Crystal record: Hf2TiRh3Ni2B (Amm2)

Hf2TiRh3Ni2B was derived from Hf3Rh3Ni2B (P-62m; itself a constructed crystal) by replacing 33.3% of the Hf by Ti in an ordered pattern.

Method
The geometry is from r2SCAN (our DFT code, 500 eV cutoff) under symmetry constraints. Values from the hybrid HSE06 (our DFT code) and PBEsol (our DFT code) follow a separate relaxation.

Computing times, on virtual CPUs of a shared Intel Xeon server
Method | k-points | One run
r2SCAN (our DFT code) | 5×5×10 | 3.3 min on 1 CPU
PBEsol (our DFT code) | 5×5×10 | 2.2 min on 1 CPU
r2SCAN (our DFT code, second run) | 5×5×10 | 2.5 min on 1 CPU
HSE06 (our DFT code) | 5×5×10 | 4.7 min on 6 CPUs
One run is the wall time to compute the 9-atom cell from scratch, at fixed geometry with those k-points, plus any analysis of its bands, orbitals and charges, which differs between methods.

The properties listed below are for a state with no moment on Ni. HSE06 tends to make a metal's bands too wide and its moments too large, so a GGA is often nearer to measurement. The density of states is a broadened average over interpolated bands, and can be 20% or more from the value at the Fermi level itself.

Properties
Method | Formation energy (eV/atom) | Volume per atom (Å³) | Bulk modulus (GPa) | Density of states within 0.4 eV of E_F (states/eV per atom)
r2SCAN | −0.788 | 13.65 | n/a | 0.42
HSE06 | −0.886 | 13.57 | n/a | 0.25
PBEsol | −0.771 | 13.44 | 221 | 0.47

It has no band gap in r2SCAN. It has none in HSE06 either. VdW-DF2 in the program VASP disagrees on the volume per atom, giving 14.80 Å³.

Stability
At 0 K, r2SCAN finds no imaginary vibration at the zone centre, though the machine-learned potential MACE-MPA-0 finds it unstable, with imaginary vibration in a supercell of 18 atoms (down to 52i cm⁻¹). Its r2SCAN energy of mixing from Hf3Rh3Ni2B and Ti3Rh3Ni2B in the P-62m structure is +13 meV/atom.

Structure
{"space_group": "Amm2 (No. 38)", "abc_angstrom": [3.019, 11.855, 6.863], "angles": [90, 90, 90], "sites": [["B", "2a", 0, 0, 0.0015], ["Ni", "4e", 0.5, 0.1601, 0.4972], ["Rh", "2b", 0.5, 0, 0.7665], ["Rh", "4e", 0.5, 0.1164, 0.1195], ["Ti", "2a", 0, 0, 0.3986], ["Hf", "4d", 0, 0.299, 0.3]]}